Relaxed surfaces of NiB (Pnma)

Miller indices refer to the conventional cell with roughly a = 5.4 Å, b = 3.0 Å, c = 3.9 Å. A slab's termination, or an adsorbate's site, needn't be the most stable one. Unless it was free, the lattice is the bulk crystal's, which may come from another functional.

A (210) slab (24 B and 24 Ni atoms), relaxed in r2SCAN:
48
Lattice="3.9297 0 0 0 8.0445 0 0 0 24.7311" pbc="T T F"
B 3.436 1.455 7.069
B 2.458 5.478 7.069
Ni 3.444 3.527 7.249
Ni 2.451 7.549 7.249
B 0.482 0.076 7.536
B 1.483 4.099 7.536
Ni 1.484 1.91 7.551
Ni 0.481 5.932 7.551
B 2.392 3.276 8.934
B 3.502 7.298 8.934
Ni 3.48 1.403 9.176
Ni 2.414 5.425 9.176
Ni 0.485 3.829 9.59
Ni 1.48 7.851 9.59
B 1.503 1.95 9.725
B 0.462 5.973 9.725
B 2.422 1.113 11
B 3.472 5.135 11
Ni 2.437 3.263 11.14
Ni 3.457 7.285 11.14
Ni 0.466 1.657 11.587
Ni 1.499 5.679 11.587
B 0.466 3.796 11.728
B 1.499 7.819 11.728
B 3.464 2.958 13.003
B 2.431 6.98 13.003
Ni 2.431 1.075 13.145
Ni 3.463 5.098 13.145
Ni 1.493 3.491 13.591
Ni 0.472 7.513 13.591
B 0.458 1.619 13.731
B 1.507 5.641 13.731
B 3.468 0.781 15.007
B 2.427 4.804 15.007
Ni 3.445 2.925 15.141
Ni 2.45 6.948 15.141
Ni 1.515 1.329 15.555
Ni 0.449 5.351 15.555
B 1.538 3.478 15.797
B 0.427 7.5 15.797
Ni 3.448 0.822 17.18
B 2.447 2.655 17.195
Ni 2.446 4.845 17.18
B 3.447 6.678 17.195
Ni 0.486 3.227 17.482
Ni 1.479 7.249 17.482
B 1.471 1.276 17.662
B 0.494 5.299 17.662

A (100) slab (24 B and 24 Ni atoms), relaxed in r2SCAN:
48
Lattice="3.9297 0 0 0 5.9121 0 0 0 29.5745" pbc="T T F"
B 0.224 5.164 7.194
Ni 2.499 0.521 7.322
Ni 2.499 3.895 7.323
B 0.493 0.781 7.746
B 0.494 3.635 7.746
B 3.403 2.208 7.986
Ni 1.446 2.208 8.808
Ni 1.281 5.165 9.029
Ni 3.42 0.821 9.761
Ni 3.42 3.598 9.761
B 1.449 0.738 10.478
B 1.449 3.681 10.479
B 2.361 2.21 10.85
B 2.41 5.165 10.79
Ni 0.412 5.166 11.622
Ni 0.447 2.209 11.699
Ni 2.39 0.711 12.413
Ni 2.389 3.71 12.414
B 0.422 0.73 13.212
B 0.42 3.691 13.212
B 3.429 2.21 13.585
B 3.438 5.167 13.575
Ni 1.469 2.21 14.373
Ni 1.463 5.167 14.375
Ni 3.434 0.733 15.143
Ni 3.428 3.689 15.142
B 1.464 0.733 15.932
B 1.473 3.689 15.942
B 2.387 2.214 16.305
B 2.385 5.165 16.305
Ni 0.426 2.232 17.104
Ni 0.424 5.146 17.102
Ni 2.412 0.734 17.818
Ni 2.377 3.69 17.894
B 0.397 0.734 18.667
B 0.445 3.69 18.727
B 3.414 2.206 19.038
B 3.414 5.174 19.038
Ni 1.455 2.122 19.756
Ni 1.455 5.258 19.756
Ni 3.246 3.69 20.488
Ni 3.411 0.735 20.709
B 1.438 0.735 21.53
B 2.458 2.162 21.771
B 2.459 5.22 21.771
Ni 0.534 2.423 22.194
Ni 0.534 4.96 22.194
B 2.189 3.691 22.323

A (001) slab (12 B and 12 Ni atoms), relaxed in r2SCAN:
24
Lattice="2.956 0 0 0 5.4555 0 0 0 24.7245" pbc="T T F"
Ni 2.217 1.134 7.133
B 0.739 2.504 7.096
B 2.217 3.163 7.372
Ni 0.739 4.415 7.939
B 2.217 0.174 8.924
Ni 0.739 1.691 9.047
Ni 2.217 3.699 9.904
B 0.739 5.226 9.856
Ni 2.217 0.912 10.93
B 0.739 2.513 10.903
B 2.217 2.861 11.831
Ni 0.739 4.444 11.855
B 2.217 0.133 12.894
Ni 0.739 1.716 12.87
Ni 2.217 3.639 13.795
B 0.739 5.241 13.821
Ni 2.217 0.971 14.82
B 0.739 2.499 14.869
Ni 0.739 4.418 15.678
B 2.217 2.901 15.8
Ni 0.739 1.687 16.786
B 2.217 0.435 17.352
Ni 2.217 3.862 17.592
B 0.739 5.232 17.628

A (101) slab (16 B and 16 Ni atoms), relaxed in r2SCAN with the first 13 atoms held:
32
Lattice="2.956 0 0 0 6.7234 0 0 0 25.9877" pbc="T T F"
Ni 0.739 0.169 10.575
Ni 0.739 4.069 11.322
B 2.217 5.626 11.491
B 0.739 1.961 11.709
B 2.217 2.799 12.233
B 0.739 5.858 12.451
Ni 2.217 0.692 12.62
Ni 2.217 4.591 13.367
Ni 0.739 2.466 13.764
Ni 0.739 6.366 14.51
B 2.217 1.2 14.679
B 0.739 4.258 14.898
B 2.217 5.096 15.422
Ni 2.217 6.588 7.196
Ni 0.739 4.511 7.517
Ni 0.739 1.796 8.197
B 2.217 3.318 8.216
B 0.739 6.373 8.459
B 2.217 0.541 9.055
B 0.739 3.554 9.26
Ni 2.217 5.116 9.493
Ni 2.217 2.315 10.184
B 0.739 1.436 15.688
Ni 2.217 2.955 15.864
Ni 2.217 0.235 16.511
Ni 0.739 4.867 16.794
Ni 0.739 1.875 17.903
B 2.217 3.278 18.244
B 0.739 6.599 18.541
B 2.217 0.553 18.573
B 0.739 3.835 18.651
Ni 2.217 5.241 18.731
